Relaxed structures from a DFT study of these cases:
- MoF6 adsorbed on a disordered RuO2 layer on Ru(0001), with 3.8 OH per nm² (a model of ruthenium's native oxide)
- the reaction O-H* + MoF6 → O-MoF5* + HF on a disordered RuO2 layer on Ru(0001), with 3.8 OH per nm² (a model of ruthenium's native oxide)
- the reaction MoF6 → MoF5* + F* on a disordered RuO2 layer on Ru(0001), with 3.8 OH per nm² (a model of ruthenium's native oxide)

They can include metastable forms and reference structures, such as a clean host or a free molecule. Learned potentials proposed many of the starting structures, and made any amorphous part.

A slab (F6H6MoO35Ru91, net moment 6.4 μB), relaxed in r2SCAN+rVV10 with the first 25 atoms held:
139
Lattice="13.485 0 0 -6.7425 11.6784 0 0 0 27.5" pbc="T T F"
Ru 1.348 0.779 6
Ru 4.045 0.779 6
Ru 6.742 0.779 6
Ru 9.44 0.779 6
Ru 12.136 0.779 6
Ru 0 3.114 6
Ru 2.697 3.114 6
Ru 5.394 3.114 6
Ru 8.091 3.114 6
Ru 10.788 3.114 6
Ru -1.348 5.45 6
Ru 1.348 5.45 6
Ru 4.045 5.45 6
Ru 6.742 5.45 6
Ru 9.44 5.45 6
Ru -2.697 7.786 6
Ru 0 7.786 6
Ru 2.697 7.786 6
Ru 5.394 7.786 6
Ru 8.091 7.786 6
Ru -4.045 10.121 6
Ru -1.348 10.121 6
Ru 1.348 10.121 6
Ru 4.045 10.121 6
Ru 6.742 10.121 6
Ru 5.387 1.559 8.028
Ru 1.342 3.896 8.029
Ru 9.427 3.875 8.018
Ru -2.676 6.226 8.018
Ru -0.023 6.242 8.037
Ru 2.725 6.238 8.05
Ru 8.081 6.246 8.031
Ru -4.045 8.547 8.043
Ru -1.352 8.566 8.045
Ru 1.35 8.567 8.034
Ru 6.742 8.56 8.02
Ru -5.374 10.916 8.034
Ru -2.706 10.894 8.037
Ru 0.005 1.538 8.072
Ru 8.103 1.547 8.075
Ru 10.782 1.535 8.082
Ru 2.672 1.569 8.075
Ru -1.359 3.897 8.06
Ru 4.043 3.898 8.055
Ru 6.751 3.87 8.064
Ru 5.397 6.22 8.055
Ru 4.068 8.593 8.07
Ru -0.004 10.896 8.06
Ru 2.713 10.887 8.101
Ru 5.392 10.918 8.07
Ru 9.435 5.418 10.01
Ru 1.338 5.522 10.027
Ru 6.679 0.748 10.11
Ru 4.038 0.865 10.111
Ru 8.086 3.044 10.146
Ru 5.394 3.083 10.114
Ru 10.728 3.087 10.064
Ru -0.025 3.179 10.074
Ru 6.76 5.405 10.083
Ru 4.088 5.463 10.146
Ru -2.703 7.722 10.088
Ru 5.415 7.705 10.148
Ru -0.023 7.798 10.111
Ru 2.768 7.791 10.106
Ru 8.153 7.782 10.13
Ru 1.244 10.026 10.139
Ru -3.98 10.057 10.108
Ru -1.308 10.127 10.137
Ru 6.825 10.251 10.058
Ru 1.318 0.827 10.205
Ru 12.174 0.837 10.211
Ru 9.438 0.857 10.234
Ru 2.619 3.169 10.151
Ru -1.307 5.454 10.203
Ru 4.246 10.06 10.284
O 2.59 10.735 11.391
O -0.673 4.224 11.758
O -2.804 9.806 11.845
O 9.493 5.03 11.907
O 6.519 0.518 12.014
O 4.01 1.298 11.993
O 9.058 2.052 11.999
O 1.15 6.023 11.992
O 2.265 3.432 12.098
O 6.715 5.05 12.052
O 5.613 7.464 12.073
O 8.42 7.62 12.148
O 2.96 7.902 12.088
O 1.328 1.014 12.233
O 11.973 1.185 12.2
Ru 6.803 8.952 12.241
O 5.077 10.003 12.228
Ru 4.151 3.246 12.376
O 4.102 5.279 12.361
Ru 6.522 11.403 12.361
Ru -3.904 11.499 12.361
Ru 7.044 2.311 12.634
Ru -3.042 7.944 12.644
Ru 1.653 9.304 12.64
Ru -2.194 5.412 12.735
Ru -0.325 7.418 12.66
Ru -0.862 10.355 12.746
O -5.415 10.272 12.894
Ru 0.831 4.459 13.135
Ru 8.159 5.768 13.132
Ru 2.612 6.387 13.254
Ru 5.71 6.024 13.444
O 5.451 2.697 13.533
O 10.982 3.715 13.611
O -1.472 8.626 13.585
O 8.037 3.841 13.697
O 0.72 10.496 13.748
O -0.555 5.763 13.776
O -3.47 6.422 13.801
O 1.236 7.779 13.803
Ru 9.492 2.5 13.927
O 0.141 2.908 13.87
O -2.459 11.201 13.858
Ru 11.975 2.028 13.988
H 7.885 0.444 14.118
H 4.559 0.401 14.165
O 7.808 1.419 14.267
O 7.174 6.899 14.327
O 13.029 0.312 14.376
O 10.465 0.993 14.504
O 4.194 6.944 14.452
O 2.242 4.812 14.57
H 6.255 4.149 14.93
O 5.561 4.826 14.92
H 5.701 11.406 14.879
H 4.151 6.494 15.311
H 1.809 5.084 15.391
F 9.425 3.144 15.898
F -1.369 2.611 15.979
F -2.296 4.986 16.327
Mo 10.845 3.464 17.276
F 10.509 1.748 17.79
F 9.613 4.235 18.412
F -1.273 3.757 18.485

A slab (F6H6MoO35Ru91, net moment 2.8 μB), relaxed in r2SCAN+rVV10 with the first 25 atoms held:
139
Lattice="13.485 0 0 -6.7425 11.6784 0 0 0 27.5" pbc="T T F"
Ru 1.348 0.779 6
Ru 4.045 0.779 6
Ru 6.742 0.779 6
Ru 9.44 0.779 6
Ru 12.136 0.779 6
Ru 0 3.114 6
Ru 2.697 3.114 6
Ru 5.394 3.114 6
Ru 8.091 3.114 6
Ru 10.788 3.114 6
Ru -1.348 5.45 6
Ru 1.348 5.45 6
Ru 4.045 5.45 6
Ru 6.742 5.45 6
Ru 9.44 5.45 6
Ru -2.697 7.786 6
Ru 0 7.786 6
Ru 2.697 7.786 6
Ru 5.394 7.786 6
Ru 8.091 7.786 6
Ru -4.045 10.121 6
Ru -1.348 10.121 6
Ru 1.348 10.121 6
Ru 4.045 10.121 6
Ru 6.742 10.121 6
Ru 5.386 1.564 8.029
Ru 1.345 3.897 8.022
Ru 4.035 3.901 8.045
Ru 9.43 3.883 8.014
Ru -2.68 6.23 8.03
Ru -0.018 6.245 8.03
Ru 2.731 6.236 8.048
Ru 1.352 8.567 8.031
Ru 6.747 8.557 8.023
Ru -5.367 10.917 8.028
Ru -2.705 10.89 8.038
Ru 0.01 1.529 8.068
Ru 10.775 1.548 8.067
Ru 2.661 1.563 8.071
Ru 8.096 1.55 8.068
Ru -1.36 3.894 8.053
Ru 6.746 3.886 8.063
Ru 5.409 6.212 8.078
Ru 8.073 6.243 8.06
Ru -4.042 8.539 8.055
Ru -1.355 8.564 8.059
Ru 4.075 8.589 8.068
Ru -0.004 10.894 8.056
Ru 2.71 10.89 8.098
Ru 5.386 10.916 8.057
Ru 9.431 5.418 10.036
Ru 1.346 5.528 10.02
Ru 6.822 10.264 10.032
Ru 6.677 0.752 10.109
Ru 4.033 0.875 10.101
Ru 5.39 3.093 10.107
Ru 8.089 3.062 10.123
Ru 10.737 3.096 10.053
Ru -0.024 3.189 10.062
Ru 2.607 3.167 10.139
Ru 6.77 5.371 10.148
Ru -2.683 7.724 10.131
Ru -0.01 7.8 10.11
Ru 2.771 7.795 10.093
Ru -3.971 10.048 10.113
Ru 1.248 10.03 10.14
Ru -1.302 10.13 10.146
Ru 12.153 0.819 10.164
Ru 9.431 0.853 10.202
Ru -1.296 5.425 10.162
Ru 4.098 5.461 10.162
Ru 5.428 7.705 10.154
Ru 8.16 7.779 10.158
Ru 1.286 0.841 10.286
Ru 4.248 10.066 10.267
O 2.593 10.766 11.386
O -0.573 4.225 11.753
O 9.464 5.038 11.937
O -2.792 9.9 11.851
O 6.562 0.527 12.026
O 4.004 1.328 11.977
O 8.896 2.151 11.961
O 1.183 6.086 11.982
O 2.262 3.5 12.105
O 5.677 7.422 12.091
O 2.963 7.972 12.06
O 11.913 1.179 12.193
O 8.35 7.618 12.183
Ru 6.794 8.951 12.238
O 5.077 10.032 12.17
O 1.294 1.105 12.286
Ru 4.129 3.28 12.349
O 6.862 4.89 12.282
Ru 6.536 11.423 12.307
Ru -3.915 11.542 12.318
O 4.167 5.303 12.392
Ru 6.872 2.399 12.475
Ru -2.166 5.452 12.662
Ru -0.3 7.5 12.651
Ru -3.107 8.067 12.712
Ru 1.665 9.375 12.656
O -5.391 10.354 12.786
Ru -0.844 10.421 12.79
Ru 0.857 4.553 13.142
Ru 2.64 6.462 13.248
Ru 8.287 5.816 13.281
O 11.014 3.683 13.364
O 5.362 2.716 13.533
Ru 5.723 6 13.501
O -1.478 8.666 13.581
O -0.566 5.829 13.736
Ru 9.342 2.736 13.794
O -3.375 6.454 13.776
O 1.268 7.825 13.802
O 0.724 10.535 13.799
Ru 12.077 2.088 13.861
O -2.455 11.265 13.864
H 7.778 0.695 14.128
O 0.126 3.024 14.052
H 4.549 0.466 14.177
O 7.685 1.667 14.223
O 12.784 0.217 14.292
O 8.424 4.213 14.321
O 4.235 7.075 14.322
F 6.51 9.035 14.313
O 2.271 4.922 14.583
F -4.515 8.778 14.569
O 7.211 6.713 14.728
O 10.562 1.894 14.928
O 5.517 4.744 14.911
H 13.448 0.036 14.973
H 4.269 7.185 15.283
H 1.876 5.23 15.41
H 6.315 4.715 15.462
Mo 7.612 8.209 15.853
F 9.08 7.135 16.22
F 7.643 10.041 16.203
F 5.802 7.963 16.31
F 7.655 8.133 17.705

A slab (F6H6MoO35Ru91, net moment 7 μB), relaxed in r2SCAN+rVV10 with the first 25 atoms held:
139
Lattice="13.485 0 0 -6.7425 11.6784 0 0 0 27.5" pbc="T T F"
Ru 1.348 0.779 6
Ru 4.045 0.779 6
Ru 6.742 0.779 6
Ru 9.44 0.779 6
Ru 12.136 0.779 6
Ru 0 3.114 6
Ru 2.697 3.114 6
Ru 5.394 3.114 6
Ru 8.091 3.114 6
Ru 10.788 3.114 6
Ru -1.348 5.45 6
Ru 1.348 5.45 6
Ru 4.045 5.45 6
Ru 6.742 5.45 6
Ru 9.44 5.45 6
Ru -2.697 7.786 6
Ru 0 7.786 6
Ru 2.697 7.786 6
Ru 5.394 7.786 6
Ru 8.091 7.786 6
Ru -4.045 10.121 6
Ru -1.348 10.121 6
Ru 1.348 10.121 6
Ru 4.045 10.121 6
Ru 6.742 10.121 6
Ru 2.677 1.572 8.045
Ru 5.393 1.567 8.042
Ru 1.337 3.894 8.017
Ru 4.034 3.897 8.047
Ru 9.431 3.88 8.018
Ru -2.682 6.228 8.031
Ru -0.022 6.245 8.031
Ru 2.733 6.235 8.048
Ru 1.355 8.566 8.025
Ru 6.746 8.561 8.022
Ru -5.385 10.902 8.03
Ru -2.695 10.902 8.039
Ru -0.004 1.543 8.054
Ru 8.098 1.549 8.067
Ru 10.782 1.538 8.076
Ru -1.361 3.895 8.053
Ru 6.744 3.883 8.06
Ru 5.408 6.205 8.075
Ru 8.073 6.237 8.061
Ru -4.045 8.552 8.072
Ru -1.352 8.567 8.055
Ru 4.071 8.589 8.069
Ru -0.001 10.901 8.055
Ru 2.718 10.892 8.099
Ru 5.398 10.907 8.085
Ru 9.434 5.417 10.044
Ru 1.349 5.509 10.015
Ru 1.342 0.772 10.09
Ru 4.017 0.821 10.077
Ru 6.686 0.755 10.12
Ru 2.598 3.143 10.133
Ru 5.376 3.088 10.119
Ru 8.09 3.056 10.119
Ru 10.746 3.089 10.056
Ru -0.033 3.18 10.063
Ru 6.763 5.354 10.149
Ru -2.669 7.733 10.131
Ru 5.426 7.694 10.141
Ru 0.002 7.8 10.109
Ru 2.776 7.78 10.102
Ru 8.153 7.77 10.145
Ru 1.256 10.03 10.133
Ru -3.974 10.104 10.104
Ru -1.303 10.147 10.117
Ru 6.83 10.211 10.094
Ru 12.166 0.821 10.182
Ru 9.432 0.85 10.2
Ru -1.297 5.427 10.163
Ru 4.091 5.429 10.158
Ru 4.244 10.044 10.292
O 2.613 10.761 11.376
O -0.619 4.202 11.757
O -3.056 10.057 11.921
O 6.557 0.544 12.042
O 3.899 1.126 12.042
O 8.861 2.192 11.957
O 9.452 5.103 11.958
O 1.217 5.988 11.978
O 5.678 7.36 12.043
O 1.289 0.752 12.086
O 2.188 3.35 12.113
O 3.024 7.886 12.064
O 11.867 1.095 12.195
O 8.375 7.636 12.155
O 5.026 9.927 12.246
O 6.859 4.758 12.297
Ru 6.787 8.897 12.295
Ru 6.83 2.436 12.45
Ru 4.053 3.117 12.351
O 4.134 5.18 12.409
Ru 6.46 11.309 12.452
Ru -0.242 7.425 12.589
Ru -3.149 8.138 12.631
Ru 1.717 9.303 12.613
Ru -2.205 5.5 12.682
Ru -0.816 10.436 12.758
Ru -3.913 11.53 12.975
Ru 0.821 4.478 13.151
Ru 2.67 6.378 13.241
O -5.551 10.204 13.179
Ru 8.2 5.843 13.269
O 10.965 3.714 13.355
O -1.448 8.651 13.398
O 5.312 2.66 13.546
Ru 5.744 5.938 13.487
O -0.563 5.808 13.718
O 0.766 10.487 13.719
Ru 11.999 2.085 13.834
Ru 9.283 2.799 13.791
O -3.411 6.578 13.764
O 1.296 7.761 13.751
O 0.06 2.982 14.046
O -2.298 11.038 14.036
H 7.739 0.763 14.142
O 7.631 1.731 14.231
O 7.075 7.001 14.344
O 12.719 0.262 14.372
F 2.312 1.239 14.435
O 8.395 4.285 14.364
O 4.249 6.959 14.409
O 2.119 5.011 14.655
H -2.081 11.658 14.767
O 10.494 1.937 14.912
H 2.773 4.356 14.947
H 6.208 4.065 15.026
O 5.536 4.762 14.971
H -0.105 0.306 15.083
H 4.174 6.636 15.32
F -4.397 11.015 16.122
F 4.427 0.861 16.183
F 2.857 2.942 16.28
Mo 2.55 1.131 16.458
F 0.669 1.212 16.587
F 2.732 1.153 18.285

A slab (F6H6MoO35Ru91, net moment 2.8 μB), relaxed in r2SCAN+rVV10 with the first 25 atoms held:
139
Lattice="13.485 0 0 -6.7425 11.6784 0 0 0 27.5" pbc="T T F"
Ru 1.348 0.779 6
Ru 4.045 0.779 6
Ru 6.742 0.779 6
Ru 9.44 0.779 6
Ru 12.136 0.779 6
Ru 0 3.114 6
Ru 2.697 3.114 6
Ru 5.394 3.114 6
Ru 8.091 3.114 6
Ru 10.788 3.114 6
Ru -1.348 5.45 6
Ru 1.348 5.45 6
Ru 4.045 5.45 6
Ru 6.742 5.45 6
Ru 9.44 5.45 6
Ru -2.697 7.786 6
Ru 0 7.786 6
Ru 2.697 7.786 6
Ru 5.394 7.786 6
Ru 8.091 7.786 6
Ru -4.045 10.121 6
Ru -1.348 10.121 6
Ru 1.348 10.121 6
Ru 4.045 10.121 6
Ru 6.742 10.121 6
Ru 5.386 1.563 8.029
Ru 1.345 3.897 8.023
Ru 4.035 3.9 8.046
Ru 9.429 3.882 8.014
Ru -2.68 6.23 8.03
Ru -0.018 6.245 8.03
Ru 2.731 6.236 8.049
Ru 1.352 8.567 8.031
Ru 6.747 8.558 8.023
Ru -5.367 10.916 8.028
Ru -2.706 10.89 8.038
Ru 0.01 1.529 8.068
Ru 10.775 1.548 8.067
Ru 2.661 1.564 8.072
Ru 8.096 1.551 8.067
Ru -1.36 3.894 8.053
Ru 6.746 3.886 8.064
Ru 5.408 6.212 8.078
Ru 8.073 6.244 8.059
Ru -4.042 8.539 8.056
Ru -1.355 8.564 8.059
Ru 4.075 8.589 8.068
Ru -0.005 10.893 8.055
Ru 2.71 10.89 8.098
Ru 5.386 10.916 8.058
Ru 9.431 5.417 10.035
Ru 1.345 5.529 10.02
Ru 6.822 10.264 10.033
Ru 6.677 0.75 10.107
Ru 4.032 0.875 10.102
Ru 5.394 3.092 10.108
Ru 8.086 3.062 10.124
Ru 10.737 3.096 10.053
Ru -0.025 3.188 10.062
Ru 2.606 3.167 10.142
Ru 6.77 5.373 10.147
Ru -2.684 7.723 10.132
Ru -0.011 7.8 10.11
Ru 2.771 7.795 10.093
Ru -3.971 10.048 10.114
Ru 1.247 10.029 10.139
Ru -1.302 10.129 10.145
Ru 12.153 0.819 10.165
Ru 9.433 0.853 10.201
Ru -1.296 5.426 10.162
Ru 4.098 5.462 10.162
Ru 5.427 7.705 10.154
Ru 8.159 7.779 10.158
Ru 1.287 0.84 10.284
Ru 4.247 10.067 10.267
O 2.592 10.765 11.386
O -0.574 4.225 11.753
O 9.462 5.034 11.936
O -2.794 9.897 11.852
O 6.56 0.515 12.023
O 4.004 1.329 11.978
O 8.904 2.14 11.965
O 1.18 6.087 11.982
O 2.258 3.5 12.104
O 5.672 7.427 12.092
O 2.961 7.971 12.061
O 11.913 1.18 12.195
O 8.349 7.618 12.183
Ru 6.793 8.953 12.238
O 5.076 10.034 12.17
O 1.294 1.104 12.285
Ru 4.126 3.283 12.348
O 6.857 4.907 12.272
Ru 6.536 11.424 12.307
Ru -3.914 11.542 12.32
O 4.164 5.306 12.391
Ru 6.88 2.379 12.474
Ru -2.168 5.448 12.662
Ru -0.304 7.499 12.652
Ru -3.108 8.064 12.713
Ru 1.662 9.373 12.656
O -5.392 10.355 12.785
Ru -0.847 10.413 12.79
Ru 0.855 4.554 13.142
Ru 2.637 6.461 13.249
Ru 8.284 5.814 13.278
O 11.014 3.682 13.365
O 5.372 2.717 13.521
Ru 5.721 6.003 13.499
O -1.481 8.664 13.585
O -0.569 5.828 13.737
Ru 9.346 2.729 13.798
O -3.379 6.448 13.774
O 1.263 7.824 13.803
O 0.723 10.533 13.799
Ru 12.078 2.089 13.865
O -2.457 11.264 13.864
H 7.785 0.68 14.131
O 0.125 3.024 14.056
H 4.549 0.464 14.177
O 7.691 1.653 14.224
O 12.786 0.219 14.294
O 8.413 4.203 14.308
O 4.231 7.074 14.323
F 6.511 9.036 14.314
O 2.268 4.921 14.583
F -4.514 8.776 14.568
O 7.211 6.712 14.726
O 10.567 1.898 14.939
O 5.516 4.743 14.906
H 13.449 0.036 14.975
H 4.267 7.189 15.283
H 1.875 5.227 15.411
H 6.317 4.708 15.454
Mo 7.612 8.207 15.853
F 9.081 7.134 16.217
F 7.646 10.038 16.206
F 5.802 7.962 16.308
F 7.653 8.127 17.704

A slab (F6H6MoO35Ru91, net moment 5 μB), relaxed in r2SCAN+rVV10 with the first 25 atoms held:
139
Lattice="13.485 0 0 -6.7425 11.6784 0 0 0 27.5" pbc="T T F"
Ru 1.348 0.779 6
Ru 4.045 0.779 6
Ru 6.742 0.779 6
Ru 9.44 0.779 6
Ru 12.136 0.779 6
Ru 0 3.114 6
Ru 2.697 3.114 6
Ru 5.394 3.114 6
Ru 8.091 3.114 6
Ru 10.788 3.114 6
Ru -1.348 5.45 6
Ru 1.348 5.45 6
Ru 4.045 5.45 6
Ru 6.742 5.45 6
Ru 9.44 5.45 6
Ru -2.697 7.786 6
Ru 0 7.786 6
Ru 2.697 7.786 6
Ru 5.394 7.786 6
Ru 8.091 7.786 6
Ru -4.045 10.121 6
Ru -1.348 10.121 6
Ru 1.348 10.121 6
Ru 4.045 10.121 6
Ru 6.742 10.121 6
Ru 5.385 1.561 8.032
Ru 1.338 3.897 8.025
Ru 4.036 3.899 8.045
Ru 9.433 3.88 8.009
Ru -2.68 6.225 8.023
Ru -0.019 6.244 8.034
Ru -4.044 8.545 8.043
Ru 1.353 8.567 8.035
Ru 6.742 8.559 8.015
Ru -5.374 10.917 8.034
Ru -2.701 10.891 8.038
Ru 0.005 1.536 8.072
Ru 8.099 1.547 8.065
Ru 10.784 1.544 8.073
Ru 2.667 1.567 8.078
Ru -1.36 3.894 8.059
Ru 6.744 3.881 8.063
Ru 2.73 6.234 8.053
Ru 5.41 6.207 8.072
Ru 8.074 6.238 8.055
Ru -1.347 8.57 8.051
Ru 4.071 8.589 8.064
Ru -0.001 10.892 8.055
Ru 2.713 10.888 8.1
Ru 5.393 10.914 8.069
Ru 9.438 5.416 10.036
Ru 1.343 5.526 10.028
Ru 6.685 0.75 10.111
Ru 4.036 0.865 10.106
Ru 5.388 3.088 10.114
Ru 8.081 3.055 10.113
Ru 10.738 3.091 10.059
Ru -0.032 3.187 10.076
Ru 6.773 5.361 10.146
Ru -2.691 7.734 10.09
Ru 5.427 7.693 10.143
Ru -0.013 7.797 10.11
Ru 2.773 7.795 10.096
Ru 8.162 7.781 10.131
Ru 1.25 10.028 10.144
Ru -3.992 10.069 10.102
Ru 6.829 10.245 10.058
Ru 1.312 0.822 10.218
Ru 12.167 0.809 10.19
Ru 9.439 0.852 10.198
Ru 2.602 3.165 10.153
Ru -1.301 5.44 10.171
Ru 4.102 5.451 10.162
Ru -1.304 10.128 10.153
Ru 4.257 10.05 10.278
O 2.612 10.769 11.379
O -0.594 4.278 11.768
O -2.733 9.872 11.796
O 6.587 0.539 12.033
O 3.992 1.288 11.989
O 8.936 2.176 11.953
O 9.499 5.11 11.953
O 1.191 6.097 11.994
O 5.696 7.383 12.041
O 2.203 3.476 12.094
O 8.445 7.651 12.129
O 3.002 7.983 12.065
O 11.893 1.106 12.214
Ru 6.813 8.925 12.243
O 5.076 9.957 12.22
O 1.302 1 12.261
O 6.879 4.811 12.266
Ru 6.896 2.432 12.428
Ru 4.071 3.245 12.356
O 4.133 5.284 12.407
Ru 6.518 11.356 12.376
Ru -3.915 11.496 12.378
Ru -3.006 8.037 12.631
Ru -2.157 5.512 12.709
Ru -0.273 7.503 12.667
Ru 1.697 9.385 12.663
Ru -0.803 10.428 12.792
O -5.411 10.248 12.913
Ru 0.853 4.572 13.163
Ru 2.666 6.47 13.246
O 11.007 3.697 13.332
Ru 8.238 5.86 13.254
O 5.403 2.763 13.471
Ru 5.774 5.983 13.48
O -1.436 8.691 13.584
Ru 12.071 2.098 13.834
Ru 9.34 2.788 13.785
O -0.55 5.853 13.776
O -3.402 6.539 13.816
O 1.306 7.844 13.803
O 0.763 10.555 13.802
O -2.474 11.127 13.834
O 0.113 3.034 14.021
H 7.765 0.758 14.145
O 7.679 1.732 14.21
O 8.423 4.275 14.319
O 7.125 7.023 14.332
H 4.45 0.186 14.449
O 12.881 0.286 14.353
O 4.274 7.013 14.398
F 2.94 2.559 14.641
O 2.139 5.104 14.67
H 2.811 4.425 14.848
H 0.228 0.363 14.854
O 10.566 1.944 14.913
H 6.211 4.099 15.019
O 5.559 4.815 14.97
H 4.193 6.694 15.31
F 1.985 0.346 15.445
F 4.519 0.992 16.007
Mo 2.824 1.756 16.387
F 1.159 2.52 16.686
F 3.638 3.284 16.989
F 2.714 0.784 17.926

A slab (F6H6MoO35Ru91, net moment 0.2 μB), relaxed in r2SCAN+rVV10 with the first 25 atoms held:
139
Lattice="13.485 0 0 -6.7425 11.6784 0 0 0 27.5" pbc="T T F"
Ru 1.348 0.779 6
Ru 4.045 0.779 6
Ru 6.742 0.779 6
Ru 9.44 0.779 6
Ru 12.136 0.779 6
Ru 0 3.114 6
Ru 2.697 3.114 6
Ru 5.394 3.114 6
Ru 8.091 3.114 6
Ru 10.788 3.114 6
Ru -1.348 5.45 6
Ru 1.348 5.45 6
Ru 4.045 5.45 6
Ru 6.742 5.45 6
Ru 9.44 5.45 6
Ru -2.697 7.786 6
Ru 0 7.786 6
Ru 2.697 7.786 6
Ru 5.394 7.786 6
Ru 8.091 7.786 6
Ru -4.045 10.121 6
Ru -1.348 10.121 6
Ru 1.348 10.121 6
Ru 4.045 10.121 6
Ru 6.742 10.121 6
Ru 5.387 1.562 8.028
Ru 1.342 3.898 8.022
Ru 4.036 3.903 8.041
Ru 9.43 3.884 8.016
Ru -2.681 6.23 8.029
Ru -0.017 6.245 8.029
Ru 2.732 6.236 8.05
Ru 1.353 8.567 8.031
Ru 6.747 8.558 8.023
Ru -5.37 10.915 8.029
Ru -2.704 10.889 8.037
Ru 0.007 1.534 8.064
Ru 8.096 1.548 8.066
Ru 10.776 1.547 8.065
Ru 2.666 1.564 8.07
Ru -1.359 3.893 8.053
Ru 6.746 3.886 8.061
Ru 5.411 6.211 8.083
Ru 8.072 6.242 8.061
Ru -4.042 8.539 8.056
Ru -1.355 8.563 8.06
Ru 4.076 8.588 8.069
Ru -0.004 10.896 8.059
Ru 2.712 10.888 8.099
Ru 5.389 10.914 8.062
Ru 9.433 5.422 10.038
Ru 1.347 5.529 10.021
Ru 6.822 10.258 10.039
Ru 6.68 0.752 10.111
Ru 4.036 0.873 10.101
Ru 5.391 3.092 10.103
Ru 8.092 3.06 10.117
Ru 10.739 3.094 10.052
Ru -0.027 3.187 10.063
Ru 2.606 3.169 10.131
Ru -2.684 7.721 10.133
Ru -0.009 7.801 10.111
Ru 2.774 7.794 10.095
Ru -3.97 10.047 10.113
Ru 1.25 10.031 10.139
Ru -1.3 10.134 10.147
Ru 1.298 0.839 10.24
Ru 12.162 0.816 10.166
Ru 9.431 0.853 10.2
Ru -1.297 5.427 10.157
Ru 6.771 5.362 10.152
Ru 4.102 5.46 10.165
Ru 5.431 7.703 10.163
Ru 8.159 7.779 10.159
Ru 4.251 10.061 10.272
O 2.598 10.77 11.384
O -0.577 4.244 11.758
O 8.873 2.173 11.946
O 9.461 5.038 11.937
O -2.816 9.896 11.854
O 6.557 0.556 12.029
O 3.998 1.336 11.973
O 1.191 6.099 11.98
O 2.253 3.509 12.099
O 5.696 7.391 12.095
O 2.976 7.975 12.064
O 1.286 1.095 12.242
O 11.907 1.18 12.191
O 8.349 7.611 12.183
O 5.068 10.024 12.193
Ru 4.118 3.283 12.33
O 6.874 4.815 12.312
Ru 6.786 8.944 12.251
Ru 6.524 11.416 12.314
Ru -3.918 11.549 12.32
O 4.183 5.301 12.408
Ru 6.85 2.446 12.472
Ru -0.293 7.516 12.649
Ru -2.17 5.458 12.662
Ru -3.122 8.073 12.727
Ru 1.671 9.38 12.654
O -5.398 10.359 12.763
Ru -0.849 10.432 12.779
Ru 0.859 4.568 13.138
Ru 2.654 6.466 13.248
Ru 8.278 5.805 13.287
O 11.006 3.681 13.365
Ru 5.756 5.98 13.521
O 5.313 2.706 13.576
O -1.483 8.672 13.571
O -0.57 5.847 13.727
Ru 12.086 2.098 13.847
Ru 9.322 2.743 13.789
O -3.381 6.455 13.783
O 1.278 7.831 13.8
O 0.723 10.549 13.781
O -2.452 11.277 13.851
H 4.553 0.485 14.145
H 7.744 0.718 14.109
O 0.119 3.044 14.053
O 7.659 1.69 14.216
O 12.968 0.323 14.325
O 4.258 7.064 14.332
F 6.532 9.098 14.335
O 8.461 4.223 14.353
F -4.503 8.799 14.536
O 2.288 4.917 14.575
O 7.238 6.742 14.715
H 5.391 3.922 14.774
O 10.55 1.854 14.888
H 5.721 11.378 14.865
O 5.644 4.829 15.024
H 4.275 7.068 15.3
H 1.899 5.211 15.41
Mo 7.648 8.196 15.866
F 9.161 7.181 16.189
F 5.828 8.007 16.293
F -5.76 9.986 16.304
F 7.652 7.968 17.705
